Relaxed structures from a DFT study of interstitial Ni inside the layer in free-standing monolayer GaSe

They can include metastable forms and reference structures, such as a clean host or a free molecule. Learned potentials proposed many of the starting structures, and made any amorphous part.

A slab (Ga72NiSe72, charge -2), relaxed in r2SCAN+rVV10:
145
Lattice="22.5035 0 0 -11.2517 19.4886 0 0 0 21" pbc="T T F"
Se 9.376 18.187 7.509
Se 7.287 15.037 7.618
Se 11.465 15.037 7.619
Se 7.484 8.63 7.938
Se 11.269 8.63 7.938
Se 5.563 11.838 7.899
Se 13.19 11.838 7.899
Se 9.376 11.889 7.856
Se 7.484 2.159 8.028
Se 11.268 2.159 8.028
Se 5.603 5.386 8.015
Se 9.376 5.392 7.99
Se 13.15 5.386 8.015
Se -3.734 8.61 8.035
Se -0.016 8.61 8.035
Se 3.709 8.603 7.984
Se 15.044 8.603 7.984
Se -5.594 11.882 7.975
Se -1.875 11.887 8.007
Se 1.843 11.882 7.975
Se -7.452 15.159 7.951
Se -3.739 15.158 8.001
Se -0.012 15.159 8.001
Se 3.701 15.159 7.951
Se -5.659 18.415 8.026
Se -1.875 18.409 8.025
Se 1.908 18.415 8.026
Se 3.705 2.153 8.077
Se 15.048 2.153 8.077
Se 1.833 5.33 8.092
Se 16.92 5.33 8.092
Se -9.485 18.45 8.136
Se 5.734 18.45 8.136
Se -0.06 2.016 8.216
Se 18.813 2.015 8.216
Se -1.875 5.314 8.154
Ga 9.376 15.97 8.692
Ga 7.467 13.02 8.959
Ga 11.286 13.02 8.959
Ga 7.492 6.489 9.133
Ga 11.261 6.489 9.133
Ga 5.6 9.717 9.098
Ga 13.153 9.717 9.098
Ga 9.376 9.753 9.052
Ga -7.494 12.985 9.087
Ga 3.744 12.985 9.087
Ga 5.663 16.2 9.052
Ga 13.09 16.2 9.053
Ga 5.595 3.229 9.194
Ga 9.376 3.237 9.166
Ga 13.158 3.229 9.194
Ga -0.016 6.455 9.241
Ga 3.718 6.457 9.178
Ga 15.035 6.457 9.178
Ga 18.769 6.455 9.241
Ga -5.613 9.723 9.152
Ga -1.875 9.723 9.181
Ga 1.862 9.723 9.152
Ga -3.748 12.987 9.151
Ga -0.003 12.987 9.151
Ga -5.626 16.237 9.157
Ga -1.875 16.235 9.169
Ga 1.876 16.237 9.157
Ga -7.559 19.466 9.223
Ga -3.773 19.477 9.177
Ga 0.022 19.477 9.177
Ga 3.809 19.466 9.222
Ga 1.797 3.151 9.285
Ga 16.956 3.151 9.285
Ga 7.882 19.161 9.314
Ga 10.871 19.162 9.314
Ga 20.628 3.128 9.375
Ni 9.377 18.701 11.022
Ga 9.376 16.408 11.099
Ga 7.524 13.109 11.394
Ga 11.23 13.109 11.394
Ga 5.637 9.783 11.526
Ga 9.376 9.787 11.479
Ga 13.116 9.783 11.526
Ga 3.773 13.02 11.519
Ga 14.98 13.02 11.52
Ga 5.712 16.256 11.492
Ga 13.041 16.256 11.492
Ga 3.739 0.014 11.645
Ga 15.014 0.015 11.645
Ga 5.617 3.255 11.625
Ga 9.376 3.253 11.596
Ga 13.136 3.255 11.625
Ga 3.76 6.53 11.606
Ga 7.504 6.519 11.564
Ga 11.249 6.519 11.564
Ga 14.993 6.53 11.606
Ga -5.636 9.767 11.584
Ga -1.875 9.761 11.612
Ga 1.885 9.767 11.584
Ga -3.759 13.006 11.582
Ga 0.008 13.006 11.582
Ga -5.648 16.249 11.587
Ga -1.875 16.24 11.6
Ga 1.897 16.249 11.587
Ga -3.761 19.484 11.609
Ga 0.011 19.484 11.609
Ga 1.862 3.28 11.716
Ga 16.891 3.28 11.716
Ga -3.753 6.522 11.669
Ga 0.002 6.522 11.669
Ga 20.628 3.243 11.814
Ga 18.866 0.129 12.085
Ga 22.391 0.128 12.084
Se 7.621 15.23 12.548
Se 11.132 15.229 12.548
Se 5.679 11.963 12.625
Se 9.376 11.973 12.554
Se 13.074 11.963 12.625
Se 9.376 5.435 12.729
Se 3.781 8.711 12.733
Se 7.52 8.703 12.679
Se 11.233 8.703 12.679
Se 14.972 8.711 12.733
Se -5.654 11.941 12.717
Se -1.875 11.937 12.747
Se 1.904 11.941 12.717
Se -7.55 15.173 12.682
Se -3.761 15.163 12.748
Se 0.011 15.163 12.748
Se 3.8 15.173 12.682
Se 3.774 2.18 12.825
Se 7.509 2.171 12.763
Se 11.244 2.171 12.763
Se 14.979 2.18 12.825
Se 5.646 5.443 12.753
Se 13.107 5.443 12.753
Se 1.916 5.487 12.817
Se 16.837 5.487 12.817
Se -3.765 8.716 12.781
Se 0.015 8.716 12.781
Se -9.35 18.378 12.776
Se -5.617 18.401 12.778
Se -1.875 18.407 12.759
Se 1.867 18.401 12.778
Se 5.599 18.378 12.776
Se -1.875 5.498 12.863
Se 0.06 2.361 13.074
Se 18.693 2.361 13.074
Se 9.376 18.606 13.491

A slab (Ga72NiSe72, charge -2, net moment 2 μB), relaxed in r2SCAN+rVV10:
145
Lattice="22.5035 0 0 -11.2517 19.4886 0 0 0 21" pbc="T T F"
Se 9.368 18.314 7.535
Se -0.041 2.118 8.55
Se 18.785 2.122 8.55
Se 7.495 8.656 8.549
Se 11.25 8.656 8.549
Se -5.628 11.905 8.546
Se 1.869 11.905 8.546
Se 5.63 11.92 8.539
Se 9.372 11.913 8.522
Se 13.114 11.921 8.539
Se -7.503 15.158 8.546
Se 3.744 15.157 8.548
Se 7.516 15.191 8.541
Se 11.226 15.193 8.542
Se -9.404 18.402 8.502
Se 5.647 18.401 8.501
Se 3.717 2.154 8.59
Se 7.487 2.161 8.569
Se 11.258 2.161 8.57
Se 15.028 2.153 8.591
Se -1.879 5.388 8.599
Se 1.854 5.371 8.588
Se 5.613 5.399 8.561
Se 9.373 5.405 8.558
Se 13.132 5.398 8.561
Se 16.89 5.372 8.588
Se -3.752 8.649 8.558
Se -0.007 8.649 8.558
Se 3.741 8.652 8.553
Se 15.003 8.653 8.554
Se -1.879 11.907 8.556
Se -3.756 15.163 8.559
Se -0.003 15.162 8.559
Se -5.663 18.415 8.583
Se -1.878 18.408 8.567
Se 1.906 18.415 8.585
Ga 9.371 16.682 9.434
Ga 7.843 19.256 9.41
Ga 10.9 19.252 9.416
Ga 5.595 3.23 9.729
Ga 9.373 3.236 9.718
Ga 13.151 3.23 9.729
Ga -0.008 6.478 9.733
Ga 3.725 6.476 9.715
Ga 7.489 6.489 9.708
Ga 11.257 6.489 9.709
Ga 15.02 6.477 9.716
Ga 18.752 6.478 9.733
Ga -5.624 9.741 9.707
Ga -1.879 9.736 9.713
Ga 1.865 9.741 9.707
Ga 5.619 9.758 9.697
Ga 9.372 9.762 9.694
Ga 13.125 9.759 9.697
Ga -3.759 12.994 9.708
Ga 0 12.994 9.708
Ga 3.752 13 9.698
Ga 7.518 13.043 9.683
Ga 11.226 13.044 9.683
Ga 14.992 13.001 9.696
Ga -5.646 16.244 9.714
Ga -1.879 16.24 9.717
Ga 1.887 16.244 9.716
Ga 5.65 16.271 9.681
Ga 13.094 16.271 9.68
Ga -7.607 19.471 9.745
Ga -3.774 19.477 9.722
Ga 0.017 19.477 9.724
Ga 3.852 19.471 9.748
Ga 1.798 3.16 9.761
Ga 16.946 3.161 9.762
Ga 20.625 3.181 9.756
Ni 9.366 18.44 11.03
Ga 18.69 0.082 12.047
Ga 0.044 0.083 12.053
Ga 9.373 3.238 12.15
Ga 3.733 6.499 12.146
Ga 7.489 6.492 12.139
Ga 11.256 6.492 12.14
Ga 15.012 6.498 12.146
Ga -1.879 9.749 12.144
Ga -5.627 9.753 12.138
Ga 1.868 9.752 12.138
Ga 5.622 9.762 12.128
Ga 9.373 9.758 12.125
Ga 13.122 9.763 12.128
Ga -7.51 13.005 12.127
Ga -3.76 12.997 12.14
Ga 0 12.997 12.14
Ga 3.751 13.004 12.129
Ga 7.512 13.015 12.109
Ga 11.232 13.016 12.108
Ga -5.646 16.242 12.146
Ga -1.879 16.24 12.149
Ga 1.885 16.241 12.148
Ga -9.396 16.285 12.114
Ga 5.637 16.285 12.115
Ga 9.37 16.403 12.139
Ga 1.81 3.224 12.191
Ga 5.596 3.233 12.158
Ga 13.15 3.233 12.159
Ga 16.935 3.223 12.191
Ga 20.625 3.235 12.202
Ga -3.752 6.502 12.163
Ga -0.007 6.502 12.163
Ga -7.569 19.461 12.174
Ga -3.767 19.476 12.153
Ga 0.008 19.476 12.154
Ga 3.812 19.46 12.177
Se 7.523 15.181 13.235
Se 11.22 15.183 13.233
Se 3.73 2.157 13.318
Se 7.493 2.163 13.306
Se 11.252 2.163 13.307
Se 15.015 2.157 13.32
Se -1.879 5.443 13.322
Se 1.877 5.431 13.317
Se 5.618 5.414 13.302
Se 9.372 5.415 13.296
Se 13.127 5.415 13.303
Se 16.868 5.432 13.318
Se -3.758 8.682 13.308
Se -0.001 8.682 13.308
Se 3.754 8.677 13.291
Se 7.498 8.667 13.283
Se 11.247 8.667 13.283
Se 14.991 8.678 13.291
Se -5.637 11.916 13.294
Se -1.88 11.918 13.295
Se 1.877 11.915 13.295
Se 5.635 11.925 13.282
Se 9.373 11.914 13.287
Se 13.109 11.926 13.281
Se -7.523 15.156 13.285
Se -3.759 15.158 13.301
Se -0.001 15.157 13.303
Se 3.763 15.155 13.286
Se -5.634 18.4 13.309
Se -1.88 18.403 13.31
Se 1.874 18.4 13.311
Se -0.023 2.244 13.43
Se 18.771 2.24 13.426
Se -9.382 18.366 13.365
Se 5.622 18.363 13.371
Se 9.37 18.523 13.465

A slab (Ga72NiSe72, charge -2, net moment 2 μB), relaxed in r2SCAN+rVV10:
145
Lattice="22.5035 0 0 -11.2517 19.4886 0 0 0 21" pbc="T T F"
Se 5.472 18.306 7.92
Se 9.413 18.34 7.938
Se -1.886 5.53 8.015
Se 3.742 2.149 8.122
Se -0.002 2.158 8.066
Se 7.493 2.158 8.116
Se 11.24 2.163 8.096
Se 14.99 2.164 8.066
Se 18.758 2.3 8.081
Se 1.86 5.391 8.137
Se 5.616 5.403 8.116
Se 9.369 5.411 8.111
Se 13.124 5.421 8.098
Se 16.859 5.485 8.055
Se -3.758 8.702 8.107
Se 0.011 8.683 8.104
Se 3.746 8.655 8.113
Se 7.498 8.656 8.119
Se 11.248 8.665 8.113
Se 14.99 8.692 8.101
Se -5.626 11.924 8.11
Se -1.871 11.92 8.11
Se 1.878 11.904 8.114
Se 5.626 11.899 8.117
Se 9.382 11.907 8.119
Se 13.127 11.919 8.117
Se 3.741 15.12 8.101
Se -7.498 15.154 8.113
Se -3.744 15.157 8.112
Se 0.001 15.154 8.109
Se 11.259 15.155 8.132
Se -9.44 18.434 8.146
Se -5.62 18.403 8.107
Se -1.881 18.402 8.103
Se 1.85 18.396 8.108
Se 7.519 15.153 8.156
Ga 7.421 19.205 9.033
Ga 13.13 3.242 9.24
Ga 16.863 3.302 9.208
Ga -1.776 3.365 9.219
Ga -3.751 6.518 9.237
Ga 15.003 6.524 9.249
Ga -9.381 16.337 9.239
Ga -7.593 19.422 9.232
Ga 3.762 19.481 9.224
Ga 1.83 3.183 9.277
Ga 5.599 3.224 9.27
Ga 9.368 3.239 9.264
Ga -0.021 6.508 9.257
Ga 3.73 6.482 9.271
Ga 7.487 6.486 9.27
Ga 11.251 6.495 9.262
Ga 1.876 9.745 9.275
Ga 5.617 9.74 9.274
Ga -5.633 9.768 9.266
Ga -1.868 9.754 9.263
Ga 9.374 9.751 9.273
Ga 13.123 9.764 9.27
Ga -7.501 13.018 9.272
Ga -3.751 12.999 9.268
Ga 0.007 12.993 9.27
Ga 3.749 12.984 9.277
Ga 7.505 12.988 9.28
Ga 11.258 13.02 9.279
Ga -5.637 16.245 9.258
Ga -1.874 16.24 9.266
Ga 1.89 16.223 9.261
Ga 5.633 16.25 9.269
Ga 9.389 16.325 9.298
Ga -3.768 19.469 9.267
Ga -0.013 19.484 9.26
Ga 21.449 0.511 9.656
Ni 19.29 1.521 10.345
Ga 7.607 18.888 11.477
Ga -1.774 3.247 11.65
Ga 16.904 3.263 11.632
Ga 1.849 3.204 11.713
Ga 5.615 3.232 11.7
Ga 9.38 3.237 11.694
Ga 13.146 3.238 11.671
Ga -3.736 6.485 11.675
Ga -0.027 6.489 11.69
Ga 3.738 6.486 11.699
Ga 7.494 6.485 11.701
Ga 11.258 6.49 11.692
Ga 15.016 6.503 11.679
Ga -1.867 9.746 11.695
Ga 1.874 9.74 11.704
Ga 5.619 9.74 11.705
Ga 9.378 9.746 11.704
Ga 13.132 9.749 11.699
Ga -5.625 9.751 11.695
Ga -7.496 12.998 11.703
Ga -3.746 12.994 11.699
Ga 0.009 12.993 11.702
Ga 3.753 12.993 11.707
Ga 7.505 12.985 11.708
Ga 11.263 12.998 11.708
Ga -5.624 16.238 11.691
Ga -1.867 16.24 11.697
Ga 1.901 16.228 11.693
Ga 13.132 16.228 11.672
Ga 5.659 16.289 11.692
Ga 9.384 16.302 11.732
Ga -7.499 19.467 11.664
Ga -3.749 19.474 11.698
Ga 0.009 19.482 11.688
Ga 3.816 19.48 11.66
Ga 11.229 19.44 11.778
Se 18.776 2.113 12.634
Se 11.266 2.164 12.843
Se 15.026 2.164 12.804
Se 1.863 5.407 12.837
Se 13.138 5.406 12.834
Se 16.882 5.427 12.834
Se -3.749 8.663 12.835
Se 7.503 15.144 12.842
Se 1.901 18.413 12.814
Se 3.759 2.146 12.858
Se 0.013 2.178 12.944
Se 7.508 2.159 12.854
Se -1.886 5.432 12.871
Se 5.622 5.405 12.86
Se 9.38 5.407 12.851
Se 0.001 8.663 12.857
Se 3.747 8.653 12.865
Se 7.501 8.652 12.858
Se 11.256 8.653 12.855
Se 15.005 8.661 12.853
Se -5.617 11.909 12.862
Se -1.869 11.911 12.857
Se 1.876 11.904 12.865
Se 5.625 11.898 12.867
Se 9.383 11.899 12.868
Se 13.138 11.899 12.867
Se 3.754 15.143 12.86
Se 11.283 15.13 12.872
Se -7.485 15.152 12.864
Se -3.739 15.157 12.854
Se 0.01 15.161 12.853
Se -9.335 18.377 12.879
Se -5.613 18.398 12.861
Se -1.861 18.403 12.859
Se 5.613 18.412 12.899
Se 9.415 18.337 13.08

A slab (Ga72NiSe72, charge -2), relaxed in HSE06:
145
Lattice="22.6561 0 0 -11.328 19.6207 0 0 0 21" pbc="T T F"
Se 0.051 2.164 8.007
Se -1.917 5.555 7.976
Se -9.407 18.513 8.037
Se 5.558 18.5 7.97
Se 9.479 18.492 8.007
Se 3.782 2.155 8.137
Se 7.545 2.17 8.11
Se 11.296 2.18 8.099
Se 15.036 2.18 8.055
Se 1.878 5.43 8.134
Se 5.654 5.44 8.113
Se 9.425 5.452 8.11
Se 13.195 5.463 8.1
Se 16.958 5.513 8.055
Se -3.784 8.741 8.105
Se 0.01 8.73 8.105
Se 3.776 8.718 8.107
Se 7.547 8.723 8.114
Se 11.319 8.733 8.11
Se 15.088 8.75 8.099
Se -5.654 11.991 8.106
Se -1.88 11.991 8.105
Se 1.893 11.988 8.107
Se 5.666 11.992 8.107
Se 9.444 12.005 8.114
Se 13.221 12.002 8.109
Se -7.531 15.238 8.122
Se 3.773 15.247 8.105
Se -3.759 15.251 8.111
Se 0.004 15.253 8.105
Se 7.565 15.278 8.136
Se 11.352 15.268 8.138
Se -5.633 18.524 8.12
Se -1.883 18.523 8.107
Se 1.866 18.527 8.105
Se 18.811 2.222 8.165
Ga 15.108 0.004 9.225
Ga 13.191 3.267 9.239
Ga 16.921 3.314 9.203
Ga -1.711 3.382 9.179
Ga -0.039 6.521 9.237
Ga 18.877 6.538 9.227
Ga 15.094 6.565 9.239
Ga 5.661 16.394 9.237
Ga -9.413 16.471 9.225
Ga 7.537 19.417 9.172
Ga -7.64 19.536 9.225
Ga 1.841 3.2 9.265
Ga 5.645 3.244 9.265
Ga 9.417 3.264 9.259
Ga 3.757 6.528 9.258
Ga 7.532 6.536 9.26
Ga 11.314 6.549 9.254
Ga -5.666 9.821 9.256
Ga -1.883 9.808 9.251
Ga 1.889 9.809 9.259
Ga 5.656 9.815 9.259
Ga 9.434 9.83 9.26
Ga 13.21 9.834 9.259
Ga -7.538 13.09 9.265
Ga -3.769 13.078 9.259
Ga 0.006 13.077 9.258
Ga 3.778 13.081 9.26
Ga 7.553 13.102 9.26
Ga 11.342 13.111 9.265
Ga -1.881 16.346 9.26
Ga 1.893 16.347 9.252
Ga -5.661 16.35 9.253
Ga 9.477 16.425 9.267
Ga -3.777 19.604 9.265
Ga -0.01 19.619 9.256
Ga 21.642 0.583 9.71
Ni 19.647 1.733 10.368
Ga 11.338 -0.002 11.71
Ga 15.153 0.007 11.69
Ga -1.665 3.22 11.662
Ga 1.865 3.217 11.733
Ga 5.663 3.253 11.717
Ga 9.429 3.263 11.713
Ga 13.204 3.264 11.695
Ga 16.932 3.309 11.653
Ga -0.05 6.497 11.7
Ga 3.764 6.532 11.711
Ga 7.537 6.536 11.716
Ga 11.32 6.545 11.708
Ga 18.898 6.496 11.692
Ga 15.104 6.555 11.696
Ga -5.658 9.804 11.71
Ga -1.88 9.798 11.707
Ga 1.886 9.802 11.714
Ga 5.656 9.814 11.716
Ga 9.436 9.825 11.716
Ga 13.217 9.823 11.714
Ga -7.532 13.071 11.719
Ga -3.763 13.071 11.717
Ga 0.009 13.076 11.715
Ga 3.783 13.086 11.714
Ga 7.553 13.095 11.713
Ga 11.343 13.088 11.717
Ga -5.647 16.34 11.712
Ga -1.873 16.346 11.717
Ga -9.394 16.36 11.692
Ga 1.903 16.351 11.707
Ga 5.676 16.415 11.701
Ga 9.474 16.394 11.735
Ga 7.713 19.449 11.66
Ga -7.538 19.577 11.691
Ga -3.756 19.61 11.719
Ga -11.222 19.555 11.783
Se 18.842 2.202 12.652
Se 15.072 2.183 12.849
Se 1.877 5.446 12.838
Se 13.21 5.454 12.843
Se -3.77 8.699 12.838
Se 0.002 8.704 12.85
Se 7.55 15.271 12.84
Se 1.911 18.538 12.838
Se 3.802 2.153 12.858
Se 7.56 2.173 12.877
Se 11.32 2.182 12.861
Se -1.905 5.433 12.889
Se 5.658 5.445 12.869
Se 9.434 5.452 12.862
Se 16.972 5.48 12.853
Se 3.776 8.718 12.868
Se 7.548 8.722 12.863
Se 11.324 8.725 12.862
Se 15.098 8.728 12.862
Se -5.644 11.974 12.874
Se -1.875 11.979 12.866
Se 1.895 11.986 12.866
Se 5.666 11.991 12.869
Se 9.441 11.998 12.87
Se 13.227 11.987 12.877
Se -7.517 15.234 12.873
Se -3.752 15.247 12.869
Se 11.366 15.249 12.858
Se 0.017 15.256 12.865
Se 3.791 15.267 12.85
Se -5.623 18.515 12.871
Se -1.862 18.522 12.874
Se 5.672 18.555 12.888
Se 0.073 2.176 13.023
Se -9.315 18.459 12.978
Se 9.482 18.465 13.03

A slab (Ga72NiSe72, charge -2), relaxed in HSE06:
145
Lattice="22.6561 0 0 -11.328 19.6207 0 0 0 21" pbc="T T F"
Se 7.327 15.145 7.546
Se 11.551 15.146 7.547
Se 9.44 18.324 7.502
Se 5.602 11.922 7.823
Se 13.279 11.922 7.821
Se 9.44 11.973 7.775
Se 5.64 5.419 7.939
Se 9.441 5.426 7.914
Se 13.241 5.419 7.942
Se 3.734 8.662 7.906
Se 7.534 8.688 7.856
Se 11.346 8.687 7.856
Se 15.147 8.662 7.907
Se -5.631 11.962 7.901
Se -1.888 11.967 7.932
Se 1.855 11.962 7.9
Se -7.502 15.264 7.884
Se -3.764 15.261 7.928
Se -0.012 15.261 7.928
Se 3.725 15.264 7.884
Se 3.73 2.164 8.011
Se 7.536 2.172 7.956
Se 11.346 2.172 7.957
Se 15.151 2.164 8.015
Se 1.846 5.37 8.015
Se 17.035 5.368 8.019
Se -3.759 8.667 7.962
Se -0.017 8.668 7.961
Se -5.699 18.54 7.96
Se -1.888 18.533 7.955
Se 1.924 18.54 7.962
Se -1.888 5.347 8.084
Se -9.558 18.578 8.089
Se 5.782 18.577 8.093
Se -0.058 2.026 8.163
Se 18.939 2.026 8.165
Ga 9.439 16.066 8.645
Ga 7.519 13.115 8.875
Ga 11.361 13.113 8.875
Ga 7.543 6.532 9.047
Ga 11.337 6.533 9.048
Ga 5.638 9.784 9.011
Ga 9.441 9.82 8.961
Ga 13.242 9.785 9.01
Ga -7.545 13.073 9.007
Ga 3.768 13.073 9.006
Ga 5.699 16.308 8.986
Ga 13.18 16.309 8.986
Ga 5.634 3.25 9.116
Ga 13.247 3.25 9.119
Ga 9.44 3.258 9.087
Ga 3.743 6.502 9.095
Ga 15.137 6.502 9.098
Ga -5.65 9.788 9.071
Ga -1.888 9.788 9.101
Ga 1.875 9.788 9.069
Ga -3.773 13.074 9.07
Ga -0.003 13.074 9.07
Ga -5.663 16.345 9.081
Ga -1.888 16.343 9.091
Ga 1.886 16.345 9.081
Ga -3.798 19.609 9.101
Ga 0.022 19.609 9.102
Ga 1.811 3.18 9.205
Ga 17.07 3.179 9.21
Ga -0.016 6.497 9.161
Ga 18.897 6.497 9.163
Ga -7.612 19.597 9.154
Ga 3.836 19.596 9.157
Ga 20.769 3.148 9.301
Ga 7.934 19.295 9.289
Ga 10.949 19.294 9.293
Ni 9.44 18.838 11.015
Ga 9.441 16.528 11.08
Ga 7.576 13.196 11.335
Ga 11.304 13.196 11.334
Ga 9.44 9.851 11.413
Ga 9.441 3.273 11.542
Ga 3.786 6.573 11.547
Ga 7.555 6.561 11.503
Ga 11.326 6.561 11.504
Ga 15.095 6.572 11.55
Ga -5.673 9.83 11.528
Ga 1.897 9.83 11.526
Ga 5.675 9.846 11.463
Ga 13.206 9.846 11.463
Ga -3.784 13.09 11.526
Ga 0.008 13.09 11.526
Ga 3.798 13.103 11.464
Ga 15.082 13.104 11.464
Ga -1.888 16.347 11.546
Ga -5.687 16.354 11.535
Ga 1.909 16.354 11.536
Ga 5.753 16.356 11.451
Ga 13.126 16.357 11.451
Ga 3.762 0.01 11.601
Ga 15.118 0.009 11.604
Ga 5.658 3.275 11.571
Ga 13.223 3.275 11.574
Ga -3.777 6.564 11.616
Ga 0.002 6.563 11.614
Ga -1.888 9.825 11.557
Ga -3.786 19.614 11.557
Ga 0.01 19.614 11.558
Ga 1.882 3.305 11.66
Ga 16.998 3.305 11.665
Ga 20.77 3.26 11.765
Ga 18.992 0.11 12.084
Ga 22.543 0.113 12.084
Se 9.44 12.048 12.485
Se 7.667 15.316 12.506
Se 11.213 15.315 12.506
Se 7.571 8.76 12.609
Se 11.309 8.76 12.609
Se 5.717 12.037 12.559
Se 13.163 12.037 12.558
Se -7.597 15.268 12.626
Se 3.821 15.267 12.625
Se 7.561 2.184 12.704
Se 11.319 2.184 12.706
Se 5.685 5.479 12.689
Se 9.44 5.472 12.664
Se 13.195 5.48 12.691
Se -3.79 8.772 12.719
Se 0.015 8.771 12.718
Se 3.807 8.768 12.667
Se 15.073 8.768 12.668
Se -5.691 12.017 12.655
Se -1.888 12.014 12.685
Se 1.915 12.017 12.654
Se -3.786 15.261 12.687
Se 0.009 15.261 12.688
Se -9.406 18.492 12.74
Se -5.654 18.521 12.72
Se -1.888 18.528 12.7
Se 1.877 18.521 12.723
Se 5.629 18.49 12.74
Se 3.803 2.194 12.766
Se 15.078 2.194 12.771
Se -1.887 5.531 12.803
Se 1.93 5.523 12.756
Se 16.951 5.524 12.759
Se 0.069 2.378 13.013
Se 18.814 2.378 13.013
Se 9.441 18.774 13.498

A slab (Ga72NiSe72, charge -2, net moment 2 μB), relaxed in HSE06:
145
Lattice="22.6561 0 0 -11.328 19.6207 0 0 0 21" pbc="T T F"
Se 5.496 18.412 7.931
Se -1.891 5.623 8
Se 9.483 18.449 7.993
Se -0.029 2.192 8.111
Se 3.759 2.164 8.14
Se 7.544 2.174 8.134
Se 11.318 2.179 8.118
Se 15.096 2.182 8.093
Se 18.889 2.336 8.113
Se 1.873 5.442 8.148
Se 5.654 5.44 8.134
Se 9.433 5.448 8.131
Se 13.214 5.46 8.12
Se 16.972 5.539 8.079
Se 3.774 8.718 8.132
Se 7.55 8.713 8.14
Se 11.326 8.722 8.136
Se -3.786 8.778 8.125
Se 0.016 8.762 8.124
Se 15.092 8.757 8.122
Se -5.661 12.008 8.128
Se -1.882 12.01 8.13
Se 1.89 11.989 8.13
Se 5.663 11.977 8.139
Se 9.446 11.984 8.143
Se 13.22 11.995 8.137
Se -7.541 15.246 8.133
Se 3.76 15.214 8.123
Se -3.765 15.263 8.129
Se 0.002 15.261 8.13
Se -9.447 18.521 8.079
Se -5.646 18.531 8.127
Se -1.887 18.528 8.121
Se 1.866 18.524 8.136
Se 7.563 15.247 8.177
Se 11.342 15.245 8.15
Ga 7.471 19.215 9.085
Ga 16.979 3.345 9.214
Ga -1.814 3.446 9.205
Ga -3.765 6.58 9.245
Ga -9.437 16.455 9.236
Ga -7.654 19.543 9.228
Ga 3.796 19.611 9.241
Ga 1.836 3.217 9.285
Ga 5.631 3.243 9.278
Ga 9.429 3.26 9.277
Ga 13.22 3.265 9.256
Ga 3.756 6.529 9.279
Ga 7.537 6.528 9.283
Ga 11.326 6.539 9.277
Ga -0.018 6.571 9.262
Ga 15.102 6.577 9.265
Ga -5.672 9.843 9.281
Ga -1.88 9.831 9.276
Ga 1.894 9.821 9.288
Ga 5.658 9.804 9.288
Ga 9.438 9.814 9.289
Ga 13.213 9.831 9.286
Ga -7.548 13.102 9.286
Ga -3.775 13.093 9.281
Ga 0.009 13.087 9.284
Ga 3.772 13.067 9.293
Ga 7.554 13.07 9.296
Ga 11.34 13.101 9.293
Ga 1.903 16.334 9.278
Ga 5.665 16.35 9.286
Ga -5.673 16.357 9.266
Ga -1.886 16.353 9.279
Ga 9.458 16.408 9.316
Ga -3.787 19.603 9.279
Ga -0.013 19.618 9.276
Ga 21.524 0.562 9.721
Ni 19.313 1.499 10.364
Ga 7.611 18.916 11.518
Ga 1.856 3.238 11.743
Ga -1.802 3.308 11.663
Ga 5.648 3.252 11.732
Ga 9.441 3.259 11.732
Ga 13.235 3.261 11.711
Ga 17.017 3.299 11.672
Ga -3.749 6.543 11.71
Ga -0.028 6.543 11.724
Ga 3.762 6.532 11.733
Ga 7.543 6.527 11.738
Ga 11.334 6.533 11.732
Ga 15.118 6.551 11.719
Ga -5.664 9.825 11.734
Ga -1.88 9.821 11.732
Ga 1.891 9.813 11.741
Ga 5.658 9.802 11.744
Ga 9.441 9.808 11.744
Ga 13.222 9.814 11.741
Ga -7.545 13.085 11.741
Ga -3.772 13.088 11.738
Ga 0.009 13.085 11.742
Ga 3.775 13.075 11.748
Ga 7.553 13.064 11.748
Ga 11.344 13.079 11.746
Ga 1.912 16.338 11.734
Ga -9.43 16.351 11.701
Ga -5.662 16.351 11.724
Ga -1.881 16.354 11.736
Ga 5.685 16.382 11.737
Ga -7.564 19.592 11.691
Ga -3.773 19.61 11.733
Ga 0.004 19.617 11.728
Ga 3.841 19.609 11.704
Ga 9.46 16.375 11.773
Ga 11.344 19.557 11.771
Se 18.917 2.148 12.658
Se 15.133 2.183 12.834
Se 1.909 18.539 12.846
Se -0.006 2.21 12.937
Se 3.776 2.158 12.876
Se 7.555 2.175 12.884
Se 11.342 2.181 12.876
Se 5.657 5.44 12.887
Se 9.443 5.443 12.883
Se 13.229 5.444 12.868
Se -1.893 5.5 12.913
Se 1.875 5.454 12.866
Se 17.002 5.473 12.859
Se -3.775 8.732 12.866
Se 0.003 8.732 12.883
Se 3.773 8.712 12.895
Se 7.551 8.707 12.891
Se 11.333 8.71 12.889
Se 15.109 8.723 12.888
Se -5.653 11.995 12.898
Se -1.883 11.999 12.889
Se 1.886 11.986 12.901
Se 5.66 11.972 12.901
Se 9.448 11.976 12.9
Se 13.231 11.977 12.902
Se 3.77 15.236 12.898
Se 7.549 15.234 12.879
Se 11.374 15.224 12.903
Se -7.535 15.256 12.887
Se -3.766 15.265 12.887
Se 0.007 15.266 12.887
Se -9.389 18.494 12.934
Se -5.654 18.528 12.881
Se -1.876 18.531 12.893
Se 5.622 18.511 12.961
Se 9.463 18.451 13.069
